Relaxed crystal structures

CrTe (Fm-3m), relaxed in r2SCAN:
{"group": "Fm-3m", "cell": {"a": 5.733}, "sites": [["Cr", "4a", 0, 0, 0], ["Te", "4b", 0.5, 0.5, 0.5]]}
